Relaxed structures: Fm-3m YSe(100) on F-43m AlAs(100)

2 cells of YSe(100) on 2 of AlAs(100), with [010] along [001]; the film is strained by −1.3% and −1.3% in the plane and +0.5% along its normal. The learned potential PET-MAD placed the film on the substrate, for up to three pairs of terminations. DFT then relaxed up to 6 Å on each side of the interface, with the rest of the substrate held and the rest of the film rigid, and the same atoms of each slab alone.

The interface (14 Al, 14 As, 10 Se and 10 Y atoms), relaxed in r2SCAN+rVV10:
48
Lattice="4.0073 4.0073 0 -4.0073 4.0073 0 0 0 44.8" pbc="T T F"
As -2.002 3.728 6.572
As 2.004 4.293 6.574
Al 2.007 2.007 6.751
Al -4.006 4.005 8.044
Al 0 4.005 8.044
As 0.015 2 9.494
As -0.015 6.009 9.494
Al -2.004 2.004 10.907
Al 2.004 2.004 10.907
As -2.004 4.007 12.323
As 2.004 4.007 12.323
Al 0 0 13.74
Al 0 4.007 13.74
As 0 2.004 15.157
As 0 6.011 15.157
Al -2.004 2.004 16.574
Al 2.004 2.004 16.574
As -2.004 4.007 17.991
As 2.004 4.007 17.991
Al 0 0.007 19.412
Al 0 4.012 19.4
As 0 2.019 20.822
As 0 6.008 20.82
Al -2.006 2.014 22.251
Al 2.005 2.014 22.251
As -2.265 4.02 23.68
As 2.263 4.019 23.68
Al -0.001 4.019 24.34
Se 0 2.135 26.356
Se -0.001 5.943 26.351
Y -2.13 4.039 26.66
Y 2.129 4.04 26.66
Y -0.001 2.057 29.286
Y -0.001 6.055 29.286
Se -2.003 4.057 29.511
Se 2.001 4.057 29.511
Se -0.001 2.059 32.32
Y -2.005 4.063 32.32
Y 2.003 4.063 32.32
Se -0.001 6.067 32.32
Se -2.006 4.058 35.114
Se 2.001 4.058 35.114
Y -0.001 2.053 35.281
Y -0.001 6.06 35.281
Y -2.006 4.059 37.844
Y 2.002 4.059 37.844
Se -0.002 2.057 38.268
Se -0.002 6.064 38.268

The strained slab of Fm-3m YSe(100) alone (10 Se and 10 Y atoms), relaxed in r2SCAN+rVV10:
20
Lattice="4.0073 4.0073 0 -4.0073 4.0073 0 0 0 25.6" pbc="T T F"
Se 0 2.085 6.744
Se 0 6.093 6.744
Y -2.003 4.089 7.259
Y 2.004 4.089 7.259
Y 0.001 2.085 9.741
Y 0.001 6.092 9.741
Se -2.003 4.089 10.021
Se 2.005 4.089 10.021
Se 0.002 2.088 12.806
Y -2.001 4.091 12.806
Y 2.006 4.091 12.806
Se 0.002 6.095 12.806
Se -2.003 4.086 15.601
Se 2.004 4.086 15.601
Y 0.002 2.081 15.767
Y 0.002 6.088 15.767
Y -2.003 4.088 18.331
Y 2.005 4.088 18.331
Se 0.001 2.085 18.755
Se 0.001 6.092 18.755

The interface (14 Al, 14 As, 10 Se and 10 Y atoms), relaxed in r2SCAN+rVV10:
48
Lattice="4.0073 4.0073 0 -4.0073 4.0073 0 0 0 48" pbc="T T F"
As -2.001 3.984 6.845
Al -3.483 4.006 8.638
Al -0.526 4.009 8.642
As 0.004 2.005 9.954
As 0 6.012 9.956
Al 2.004 2.027 11.385
Al 2.005 5.987 11.383
As -2.004 4.007 12.794
As 2.004 4.007 12.794
Al 0 0 14.211
Al 0 4.007 14.211
As 0 2.004 15.628
As 0 6.011 15.628
Al -2.004 2.004 17.045
Al 2.004 2.004 17.045
As -2.004 4.007 18.462
As 2.004 4.007 18.462
Al 0 0 19.878
Al 0 4.007 19.878
As -0.012 2.005 21.273
As 0.015 6.012 21.305
Al -1.974 2.007 22.74
Al 1.98 2.006 22.683
As -1.997 4.043 24.128
As 2.011 3.981 24.127
Al 0.009 4.146 25.559
Al 0.005 7.89 25.56
As -0.231 2.013 26.867
Y 1.167 6.039 28.207
Se -1.063 4.16 29.441
Y 0.846 2.04 29.471
Se 2.941 3.929 29.457
Y 2.885 4.038 32.324
Y -1.116 4.08 32.317
Se 0.899 6.065 32.306
Se 0.869 2.053 32.364
Y 0.897 2.065 35.247
Se -1.106 4.068 35.247
Se 2.901 4.068 35.247
Y 0.897 6.072 35.247
Se 0.896 2.059 38.041
Se 0.896 6.067 38.041
Y -1.107 4.061 38.208
Y 2.901 4.061 38.208
Y 0.896 2.061 40.771
Y 0.896 6.068 40.771
Se -1.107 4.065 41.195
Se 2.9 4.065 41.195
